Relaxed structures: Pm-3m TaIr3(110) on Ia-3 Dy2O3(110)

4 cells of TaIr3(110) on 1 of Dy2O3(110), with [1-1-2] along [1-1-1]; the film is strained by −3.8% and −3.8% in the plane and +2.5% along its normal. The learned potential PET-MAD placed the film on the substrate, for up to three pairs of terminations. DFT then relaxed up to 6 Å on each side of the interface, with the rest of the substrate held and the rest of the film rigid, and the same atoms of each slab alone.

The interface (40 Dy, 60 Ir, 60 O and 20 Ta atoms), relaxed in r2SCAN+rVV10:
180
Lattice="9.1537 0 0 -3.0512 8.6302 0 0 0 44.8" pbc="T T F"
O 0.855 4.252 6.532
O 3.824 2.335 6.594
Dy 4.31 0.214 6.719
O 6.643 5.915 6.75
O 2.444 6.97 6.791
Dy 1.538 2.22 6.899
Dy 4.603 6.518 6.928
O 2.265 0.017 7.141
O -0.663 1.954 7.102
Dy -1.241 4.162 7.077
Dy 1.72 5.336 8.244
O 5.243 0.812 8.543
O 4.033 5.219 8.521
O 5.244 7.819 8.482
Dy 4.401 2.991 8.633
Dy -1.712 7.254 8.557
O 2.08 3.1 8.818
O 6.592 3.377 8.779
O -0.466 5.39 8.779
Dy 7.465 1.255 8.884
O -0.734 8.53 10.194
O 2.052 6.427 10.269
Dy 4.372 6.618 10.314
Dy 4.572 0 10.546
O -0.462 2.306 10.459
Dy -1.512 4.323 10.533
O 6.577 6.33 10.597
Dy 1.731 2.022 10.761
O 4.048 2.21 10.761
O 6.841 0.073 10.857
O 6.577 3.229 12.234
O 4.048 5.572 12.245
Dy -1.329 7.412 12.158
O -0.475 5.248 12.323
Dy 7.825 1.357 12.399
Dy 1.722 5.672 12.399
O 2.054 3.459 12.476
O 0.852 0.805 12.564
Dy 4.38 3.375 12.64
O 0.852 7.831 12.554
O 3.904 8.624 13.948
Dy 7.432 4.454 14.027
O -2.324 6.708 14.036
O 3.779 1.839 14.179
Dy 1.526 2.158 14.268
Dy 4.577 6.473 14.268
O -0.727 2.476 14.356
O 2.324 6.237 14.499
Dy 1.722 8.491 14.508
O 5.25 4.321 14.587
Dy 7.825 0.94 15.895
O 2.199 3.51 15.971
O -0.852 5.114 15.981
O 0.997 0.856 16.059
Dy 4.38 2.958 16.136
Dy -1.722 7.273 16.136
O 0.475 7.698 16.213
O 5.628 1.086 16.301
O 5.106 7.374 16.291
Dy 1.329 5.533 16.377
O 5.375 4.233 17.685
O 8.157 2.112 17.773
Dy 1.329 2.297 17.764
O 2.577 6.612 17.916
Dy 4.577 0 18.005
Dy -1.526 4.315 18.005
O 3.526 2.018 18.093
Dy 4.774 6.334 18.245
O -2.054 6.518 18.236
O 0.727 4.397 18.324
Dy 4.77 3.086 19.647
O 1.01 1.246 19.697
O 0.475 7.564 19.74
O 5.622 0.92 19.815
Dy 7.819 1.332 19.84
Dy 1.724 5.684 19.887
O 5.107 7.762 19.945
O 6.954 3.507 19.982
O 3.89 5.113 20.017
Dy -1.733 7.695 20.114
Dy 4.368 0.137 21.537
O 3.776 2.34 21.516
O 0.866 4.364 21.494
Dy 1.537 2.187 21.698
O 6.837 6.23 21.715
Dy 4.546 6.416 21.759
O 2.316 6.833 21.829
O 8.492 1.857 21.902
Dy -1.368 4.18 21.911
O 2.188 0.029 22.086
O 6.481 3.141 23.22
O 3.831 4.991 23.188
Dy 1.695 5.355 23.422
Dy 4.401 3.017 23.604
Dy -1.682 7.39 23.628
O 5.201 0.658 23.668
Dy 7.486 1.216 23.74
O 5.101 7.534 23.676
O 1.917 2.995 23.756
O -0.713 5.263 23.791
Ta 4.953 0.517 25.625
Ta 4.895 7.111 25.628
Ta 1.827 2.763 25.67
Ta -1.089 4.877 25.68
Ir 0.38 0.654 25.833
Ir 3.413 4.981 25.845
Ir 0.429 7.083 25.827
Ir 6.517 2.801 25.858
Ir 4.153 2.717 26.863
Ir -1.941 7.045 26.865
Ir 7.22 0.579 26.963
Ir 1.122 4.91 27.048
Ir 2.67 0.598 27.069
Ir -0.382 2.766 27.15
Ir 5.711 4.95 27.077
Ir 2.673 7.092 27.148
Ir 4.954 0.643 28.527
Ir 1.932 2.77 28.541
Ta 6.453 2.784 28.509
Ta 3.451 4.906 28.508
Ir -1.151 4.96 28.536
Ir 4.981 7.104 28.531
Ta 0.392 0.599 28.56
Ta 0.362 7.099 28.556
Ir 2.678 0.628 29.949
Ir 7.247 0.625 29.948
Ir -0.379 2.784 29.931
Ir 1.148 4.938 29.947
Ir 5.726 4.944 29.939
Ir 2.678 7.099 29.928
Ir 4.198 2.776 29.971
Ir -1.91 7.091 29.976
Ir 0.388 0.63 31.348
Ta 4.967 0.63 31.348
Ta 1.915 2.787 31.348
Ir 6.49 2.787 31.348
Ta -1.136 4.945 31.348
Ir 3.439 4.945 31.348
Ir 0.388 7.102 31.348
Ta 4.967 7.102 31.348
Ir 2.678 0.631 32.756
Ir 7.255 0.63 32.757
Ir -0.373 2.788 32.756
Ir 4.204 2.788 32.757
Ir 1.153 4.946 32.757
Ir 5.729 4.946 32.756
Ir -1.899 7.103 32.757
Ir 2.678 7.103 32.756
Ir 4.966 0.63 34.148
Ir 1.914 2.787 34.148
Ir -1.137 4.945 34.148
Ir 4.966 7.103 34.148
Ta 0.39 0.63 34.175
Ta 6.492 2.788 34.175
Ta 3.441 4.945 34.175
Ta 0.39 7.103 34.175
Ir 2.681 0.632 35.544
Ir 7.255 0.627 35.544
Ir -0.37 2.79 35.544
Ir 4.204 2.785 35.544
Ir 1.153 4.942 35.544
Ir 5.732 4.947 35.544
Ir -1.898 7.1 35.544
Ir 2.681 7.105 35.544
Ir 0.393 0.63 36.913
Ir 6.495 2.788 36.913
Ir 3.444 4.945 36.913
Ir 0.393 7.103 36.913
Ta 4.968 0.629 37.025
Ta 1.917 2.787 37.025
Ta -1.134 4.945 37.025
Ta 4.968 7.102 37.025
Ir 2.685 0.633 38.261
Ir 7.255 0.626 38.261
Ir -0.366 2.791 38.261
Ir 4.204 2.783 38.261
Ir 1.153 4.941 38.261
Ir 5.737 4.949 38.261
Ir -1.898 7.098 38.261
Ir 2.685 7.106 38.261

The strained slab of Pm-3m TaIr3(110) alone (60 Ir and 20 Ta atoms), relaxed in r2SCAN+rVV10:
80
Lattice="9.1537 0 0 -3.0512 8.6302 0 0 0 25.6" pbc="T T F"
Ir 0.411 0.643 6.534
Ir 6.514 2.801 6.534
Ir 3.462 4.958 6.534
Ir 0.411 7.116 6.534
Ta 4.988 0.643 6.598
Ta 1.937 2.801 6.598
Ta -1.115 4.958 6.598
Ta 4.988 7.116 6.598
Ir 2.699 0.642 7.772
Ir 7.277 0.644 7.771
Ir -0.353 2.799 7.771
Ir 4.226 2.802 7.772
Ir 1.175 4.959 7.772
Ir 5.75 4.957 7.772
Ir -1.877 7.117 7.772
Ir 2.699 7.114 7.772
Ir 4.988 0.643 9.241
Ir 1.937 2.801 9.241
Ir -1.115 4.958 9.241
Ir 4.988 7.116 9.241
Ta 0.411 0.643 9.312
Ta 6.514 2.801 9.312
Ta 3.462 4.958 9.312
Ta 0.411 7.116 9.312
Ir 2.703 0.648 10.699
Ir 7.273 0.638 10.699
Ir -0.348 2.806 10.699
Ir 4.221 2.795 10.699
Ir 1.17 4.953 10.699
Ir 5.755 4.964 10.699
Ir -1.881 7.11 10.699
Ir 2.703 7.121 10.699
Ir 0.41 0.643 12.111
Ta 4.989 0.643 12.111
Ta 1.938 2.8 12.111
Ir 6.513 2.801 12.111
Ta -1.113 4.958 12.111
Ir 3.461 4.958 12.111
Ir 0.41 7.116 12.111
Ta 4.989 7.116 12.111
Ir 2.7 0.644 13.519
Ir 7.278 0.644 13.52
Ir -0.351 2.801 13.519
Ir 4.226 2.801 13.52
Ir 1.175 4.959 13.52
Ir 5.752 4.959 13.519
Ir -1.876 7.116 13.52
Ir 2.7 7.117 13.519
Ta 0.412 0.643 14.938
Ir 4.988 0.643 14.911
Ir 1.937 2.801 14.911
Ta 6.514 2.801 14.938
Ir -1.114 4.958 14.911
Ta 3.463 4.959 14.938
Ta 0.412 7.116 14.938
Ir 4.988 7.116 14.911
Ir 2.703 0.646 16.307
Ir 7.278 0.64 16.307
Ir -0.348 2.803 16.307
Ir 4.226 2.798 16.307
Ir 1.175 4.956 16.307
Ir 5.755 4.961 16.307
Ir -1.876 7.113 16.307
Ir 2.703 7.118 16.307
Ir 0.415 0.643 17.676
Ir 6.518 2.801 17.676
Ir 3.466 4.958 17.676
Ir 0.415 7.116 17.676
Ta 4.991 0.643 17.788
Ta 1.939 2.8 17.788
Ta -1.112 4.958 17.788
Ta 4.991 7.115 17.788
Ir 2.708 0.647 19.023
Ir 7.278 0.639 19.023
Ir -0.343 2.804 19.023
Ir 4.227 2.797 19.023
Ir 1.175 4.954 19.023
Ir 5.759 4.962 19.023
Ir -1.876 7.112 19.023
Ir 2.708 7.119 19.023

The interface (40 Dy, 60 Ir, 60 O and 20 Ta atoms), relaxed in r2SCAN+rVV10:
180
Lattice="9.1537 0 0 -3.0512 8.6302 0 0 0 44.8" pbc="T T F"
O 5.145 0.819 6.618
O 5.414 7.994 6.629
Dy 1.732 5.115 6.662
O 3.921 5.131 6.701
O -0.434 5.513 6.827
Dy 4.372 2.923 6.863
Dy -1.75 7.255 6.88
Dy 7.298 1.181 7.04
O 2.042 3.065 6.951
O 6.482 3.267 7.014
Dy 4.388 6.594 8.244
O -0.758 8.537 8.248
O 2.034 6.392 8.375
O -0.49 2.267 8.533
Dy -1.495 4.277 8.499
Dy 1.499 8.612 8.565
O 6.594 6.322 8.652
O 6.784 0.093 8.9
Dy 1.683 2.012 8.851
O 4.015 2.174 8.89
O 6.587 3.245 10.314
O 4.064 5.603 10.291
Dy -1.329 7.393 10.265
O -0.474 5.253 10.397
Dy 7.806 1.363 10.477
Dy 1.725 5.671 10.492
O 2.048 3.466 10.562
O 0.833 7.826 10.636
O 0.847 0.788 10.652
Dy 4.392 3.39 10.715
O 3.904 8.624 12.027
Dy 7.432 4.454 12.106
O -2.324 6.708 12.116
O 3.779 1.839 12.259
Dy 1.526 2.158 12.347
Dy 4.577 6.473 12.347
O -0.727 2.476 12.436
O 2.324 6.237 12.578
Dy 1.722 8.491 12.588
O 5.25 4.321 12.667
Dy 7.825 0.94 13.975
O 0.997 0.856 14.139
O 2.199 3.51 14.05
O -0.852 5.114 14.061
Dy 4.38 2.958 14.216
Dy -1.722 7.273 14.216
O 0.475 7.698 14.292
O 5.628 1.086 14.381
O 5.106 7.374 14.37
Dy 1.329 5.533 14.456
Dy 1.329 2.297 15.843
O 5.375 4.233 15.764
O 8.157 2.112 15.853
O 2.577 6.612 15.996
Dy 4.577 0 16.084
Dy -1.526 4.315 16.084
O 3.526 2.018 16.173
Dy 4.774 6.334 16.325
O -2.054 6.518 16.315
O 0.727 4.397 16.404
Dy 4.774 3.097 17.712
O 0.997 1.256 17.798
O 0.475 7.545 17.788
O 5.628 0.932 17.876
Dy 7.825 1.357 17.953
Dy 1.722 5.672 17.953
O 5.106 7.774 18.029
O 6.955 3.516 18.107
O 3.904 5.12 18.118
Dy -1.722 7.691 18.193
O 0.854 4.314 19.507
Dy 4.367 0.138 19.595
O 3.771 2.384 19.561
O 6.831 6.163 19.737
Dy 1.525 2.161 19.808
Dy 4.579 6.473 19.821
O 2.321 6.796 19.919
O 8.426 1.907 20.041
Dy -1.322 4.185 20.056
O 2.192 0.011 20.161
Dy 1.71 5.25 21.462
O 5.154 0.788 21.596
Dy 4.418 3.02 21.627
O 4.024 5.2 21.603
O 5.258 7.769 21.559
Dy -1.701 7.296 21.716
O 2.057 3.062 21.808
O 6.627 3.364 21.754
O -0.489 5.419 21.838
Dy 7.357 1.145 21.851
Dy 4.434 6.557 23.359
O -0.819 8.542 23.382
O -0.616 2.002 23.475
O 1.959 6.203 23.484
Dy -1.46 4.302 23.559
Dy 4.553 0.073 23.749
O 4.148 2.471 23.704
O 6.737 6.483 23.735
O 6.832 0.078 23.823
Dy 1.675 2.114 23.771
Ta -1.466 7.684 25.321
Ta 7.823 1.278 25.354
Ta 1.702 5.634 25.399
Ta 4.618 3.256 25.485
Ir 6.037 5.463 25.516
Ir 0.14 3.466 25.712
Ir 3.293 7.692 25.771
Ir 3.127 1.137 25.945
Ir -0.706 5.632 26.709
Ir 0.787 1.234 26.844
Ir 6.977 3.358 26.834
Ir 5.493 1.23 26.89
Ir 2.419 3.417 26.852
Ir 0.948 7.599 26.883
Ir 5.545 7.674 26.927
Ir 3.899 5.535 27.015
Ta 6.251 5.529 28.319
Ir -1.369 7.701 28.348
Ir 7.743 1.222 28.383
Ta 0.093 3.381 28.404
Ir 4.705 3.368 28.376
Ir 1.611 5.516 28.4
Ta 3.166 7.683 28.413
Ta 3.189 1.223 28.475
Ir 0.88 1.218 29.789
Ir 5.469 1.223 29.809
Ir 2.41 3.378 29.798
Ir 6.985 3.372 29.798
Ir -0.647 5.544 29.811
Ir 3.937 5.524 29.787
Ir 0.882 7.679 29.807
Ir 5.479 7.684 29.787
Ir 3.172 1.216 31.199
Ta 7.751 1.216 31.199
Ir 0.12 3.374 31.199
Ta 4.699 3.373 31.199
Ta 1.648 5.531 31.199
Ir 6.223 5.531 31.199
Ta -1.403 7.689 31.199
Ir 3.172 7.689 31.199
Ir 0.886 1.217 32.608
Ir 5.462 1.217 32.607
Ir 2.411 3.374 32.607
Ir 6.988 3.374 32.608
Ir -0.641 5.532 32.607
Ir 3.937 5.532 32.608
Ir 0.886 7.689 32.608
Ir 5.462 7.69 32.607
Ta 3.174 1.216 34.026
Ir 7.75 1.216 33.999
Ta 0.122 3.374 34.026
Ir 4.698 3.374 33.999
Ir 1.647 5.531 33.999
Ta 6.225 5.532 34.026
Ir -1.404 7.689 33.999
Ta 3.174 7.689 34.026
Ir 0.885 1.214 35.395
Ir 5.465 1.219 35.395
Ir 2.414 3.376 35.395
Ir 6.988 3.371 35.395
Ir -0.637 5.534 35.395
Ir 3.937 5.529 35.395
Ir 0.886 7.686 35.395
Ir 5.465 7.691 35.395
Ir 3.177 1.216 36.765
Ir 0.125 3.374 36.765
Ir 6.228 5.531 36.765
Ir 3.177 7.689 36.765
Ta 7.752 1.216 36.876
Ta 4.701 3.373 36.876
Ta 1.65 5.531 36.876
Ta -1.402 7.688 36.876
Ir 0.886 1.212 38.111
Ir 5.469 1.22 38.112
Ir 2.418 3.377 38.112
Ir 6.988 3.37 38.111
Ir -0.633 5.535 38.112
Ir 3.937 5.527 38.111
Ir 0.886 7.685 38.111
Ir 5.469 7.692 38.112

The interface (40 Dy, 60 Ir, 60 O and 20 Ta atoms), relaxed in r2SCAN+rVV10:
180
Lattice="9.1537 0 0 -3.0512 8.6302 0 0 0 44.8" pbc="T T F"
O 3.824 2.335 6.617
O 0.855 4.252 6.555
Dy 4.31 0.214 6.742
O 6.643 5.915 6.773
O 2.444 6.97 6.813
Dy 1.538 2.22 6.922
Dy 4.603 6.518 6.951
O -0.663 1.954 7.125
Dy -1.241 4.162 7.099
O 2.265 0.017 7.164
Dy 1.72 5.336 8.267
O 4.033 5.219 8.543
O 5.244 7.819 8.504
O 5.243 0.812 8.566
Dy -1.712 7.254 8.58
Dy 4.401 2.991 8.656
O 2.08 3.1 8.841
O 6.592 3.377 8.801
O -0.466 5.39 8.802
Dy 7.465 1.255 8.906
O -0.734 8.53 10.217
O 2.052 6.427 10.292
Dy 4.372 6.618 10.336
O -0.462 2.306 10.481
Dy 4.572 0 10.568
Dy -1.512 4.323 10.556
O 6.577 6.33 10.62
Dy 1.731 2.022 10.784
O 4.048 2.21 10.784
O 6.841 0.073 10.879
Dy -1.329 7.412 12.181
O 6.577 3.229 12.257
O -0.475 5.248 12.345
O 4.048 5.572 12.267
Dy 7.825 1.357 12.422
Dy 1.722 5.672 12.422
O 2.054 3.459 12.498
O 0.852 0.805 12.587
O 0.852 7.831 12.576
Dy 4.38 3.375 12.662
Dy 7.432 4.454 14.049
O 3.904 8.624 13.97
O -2.324 6.708 14.059
O 3.779 1.839 14.202
Dy 1.526 2.158 14.29
Dy 4.577 6.473 14.29
O -0.727 2.476 14.379
O 2.324 6.237 14.521
Dy 1.722 8.491 14.531
O 5.25 4.321 14.61
Dy 7.825 0.94 15.918
O 2.199 3.51 15.994
O -0.852 5.114 16.004
O 0.997 0.856 16.082
Dy 4.38 2.958 16.159
Dy -1.722 7.273 16.159
O 0.475 7.698 16.235
O 5.628 1.086 16.324
O 5.106 7.374 16.313
Dy 1.329 5.533 16.399
O 5.375 4.233 17.707
O 8.157 2.112 17.796
Dy 1.329 2.297 17.786
O 2.577 6.612 17.939
Dy 4.577 0 18.027
Dy -1.526 4.315 18.027
O 3.526 2.018 18.116
O 0.727 4.397 18.347
Dy 4.774 6.334 18.268
O -2.054 6.518 18.258
Dy 4.775 3.086 19.649
O 1.002 1.246 19.726
O 5.624 0.917 19.834
O 0.481 7.551 19.75
Dy 7.82 1.338 19.858
Dy 1.728 5.678 19.902
O 6.948 3.508 20.03
O 5.098 7.759 19.991
O 3.898 5.103 20.065
Dy -1.728 7.693 20.118
O 3.791 2.37 21.521
O 0.865 4.334 21.478
Dy 4.39 0.125 21.566
O 6.825 6.176 21.668
Dy 1.538 2.171 21.758
Dy 4.559 6.416 21.809
O 8.449 1.915 21.916
O 2.33 6.79 21.855
Dy -1.335 4.17 21.985
O 2.202 0.018 22.079
Dy 1.664 5.302 23.417
O 5.281 0.811 23.534
O 3.97 5.147 23.547
O 5.239 7.695 23.523
Dy 4.396 2.965 23.601
O 6.621 3.298 23.594
Dy -1.708 7.328 23.551
Dy 7.468 1.115 23.682
O 2.064 3.085 23.703
O -0.564 5.427 23.669
Ir 5.247 0.992 25.703
Ir 0.697 1.06 25.74
Ir 2.199 3.158 25.737
Ir 6.81 3.225 25.685
Ir -0.77 5.346 25.705
Ir 3.813 5.338 25.653
Ir 5.268 7.524 25.669
Ir 0.719 7.531 25.752
Ta 7.565 1.05 26.982
Ta 4.521 3.193 26.979
Ta 1.499 5.341 26.97
Ta -1.582 7.518 26.963
Ir 2.978 1.03 27.125
Ir -0.066 3.19 27.128
Ir 6.066 5.358 27.101
Ir 3.001 7.487 27.104
Ir 0.708 1.037 28.538
Ir 5.286 1.034 28.468
Ir 2.235 3.194 28.494
Ir 6.806 3.192 28.475
Ir 3.764 5.344 28.467
Ir -0.813 5.358 28.492
Ir 0.709 7.504 28.52
Ir 5.291 7.512 28.47
Ta -0.063 3.197 29.849
Ta 6.048 5.349 29.836
Ta 3.004 7.5 29.841
Ta 3.001 1.033 29.856
Ir 7.564 1.034 29.892
Ir 4.524 3.19 29.89
Ir 1.475 5.343 29.895
Ir -1.583 7.503 29.895
Ir 0.705 1.029 31.289
Ir 5.282 1.029 31.29
Ir 2.231 3.187 31.29
Ir 6.808 3.187 31.289
Ir -0.82 5.344 31.29
Ir 3.756 5.344 31.289
Ir 0.705 7.502 31.289
Ir 5.282 7.502 31.29
Ir 2.992 1.028 32.697
Ta 7.571 1.028 32.697
Ir -0.06 3.186 32.697
Ta 4.519 3.186 32.697
Ta 1.468 5.343 32.697
Ir 6.043 5.343 32.697
Ta -1.583 7.501 32.697
Ir 2.992 7.501 32.697
Ir 0.704 1.026 34.1
Ir 5.284 1.031 34.1
Ir 2.232 3.188 34.1
Ir 6.806 3.184 34.1
Ir -0.819 5.346 34.1
Ir 3.755 5.341 34.1
Ir 0.704 7.499 34.1
Ir 5.284 7.503 34.1
Ta 2.995 1.028 35.521
Ir 7.569 1.028 35.533
Ta -0.056 3.186 35.521
Ir 4.518 3.186 35.533
Ir 1.467 5.343 35.533
Ta 6.046 5.343 35.521
Ir -1.584 7.501 35.533
Ta 2.995 7.501 35.521
Ir 0.7 1.018 36.952
Ir 5.29 1.037 36.955
Ir 2.238 3.195 36.955
Ir 6.802 3.176 36.952
Ir 3.751 5.333 36.952
Ir -0.813 5.352 36.955
Ir 0.7 7.491 36.952
Ir 5.29 7.51 36.955
Ir 2.993 1.028 38.23
Ta 7.574 1.029 38.222
Ir -0.058 3.185 38.23
Ta 4.523 3.186 38.222
Ta 1.472 5.344 38.222
Ir 6.044 5.343 38.23
Ta -1.579 7.501 38.222
Ir 2.993 7.5 38.23

The strained slab of Pm-3m TaIr3(110) alone (60 Ir and 20 Ta atoms), relaxed in r2SCAN+rVV10:
80
Lattice="9.1537 0 0 -3.0512 8.6302 0 0 0 25.6" pbc="T T F"
Ir 0.679 0.995 6.559
Ir 5.272 1.019 6.559
Ir 2.221 3.176 6.559
Ir 6.781 3.153 6.559
Ir -0.83 5.334 6.559
Ir 3.73 5.31 6.559
Ir 0.679 7.468 6.559
Ir 5.272 7.491 6.559
Ta 7.552 1.007 7.799
Ta 4.501 3.164 7.798
Ta 1.45 5.322 7.799
Ta -1.601 7.479 7.798
Ir 2.975 1.007 7.874
Ir -0.076 3.164 7.874
Ir 6.027 5.322 7.874
Ir 2.975 7.479 7.874
Ir 0.686 1.006 9.305
Ir 5.264 1.008 9.305
Ir 2.213 3.165 9.305
Ir 6.789 3.164 9.305
Ir -0.838 5.323 9.305
Ir 3.738 5.321 9.305
Ir 0.686 7.479 9.305
Ir 5.264 7.481 9.305
Ta 2.975 1.007 10.656
Ir 7.552 1.007 10.693
Ta -0.076 3.164 10.655
Ir 4.501 3.164 10.693
Ir 1.45 5.322 10.693
Ta 6.027 5.322 10.656
Ir -1.602 7.479 10.693
Ta 2.975 7.48 10.656
Ir 0.687 1.007 12.082
Ir 5.264 1.007 12.082
Ir 2.213 3.164 12.082
Ir 6.789 3.165 12.082
Ir -0.838 5.322 12.082
Ir 3.738 5.322 12.082
Ir 0.687 7.48 12.082
Ir 5.264 7.48 12.082
Ir 2.973 1.006 13.489
Ta 7.552 1.006 13.49
Ir -0.078 3.164 13.489
Ta 4.501 3.164 13.49
Ta 1.45 5.321 13.49
Ir 6.025 5.321 13.489
Ta -1.601 7.479 13.49
Ir 2.973 7.479 13.489
Ir 0.685 1.004 14.893
Ir 5.265 1.009 14.893
Ir 2.214 3.166 14.893
Ir 6.788 3.162 14.893
Ir -0.837 5.324 14.893
Ir 3.737 5.319 14.893
Ir 0.685 7.477 14.893
Ir 5.265 7.481 14.893
Ta 2.977 1.006 16.314
Ir 7.551 1.006 16.326
Ta -0.075 3.164 16.314
Ir 4.5 3.164 16.326
Ir 1.449 5.321 16.326
Ta 6.028 5.321 16.314
Ir -1.602 7.479 16.326
Ta 2.977 7.479 16.314
Ir 0.681 0.996 17.745
Ir 5.271 1.015 17.748
Ir 2.22 3.173 17.748
Ir 6.784 3.154 17.745
Ir -0.831 5.33 17.748
Ir 3.733 5.311 17.745
Ir 0.681 7.469 17.745
Ir 5.271 7.488 17.748
Ir 2.975 1.006 19.023
Ta 7.556 1.007 19.015
Ir -0.077 3.163 19.023
Ta 4.505 3.164 19.015
Ta 1.454 5.322 19.015
Ir 6.026 5.321 19.023
Ta -1.597 7.479 19.015
Ir 2.975 7.478 19.023
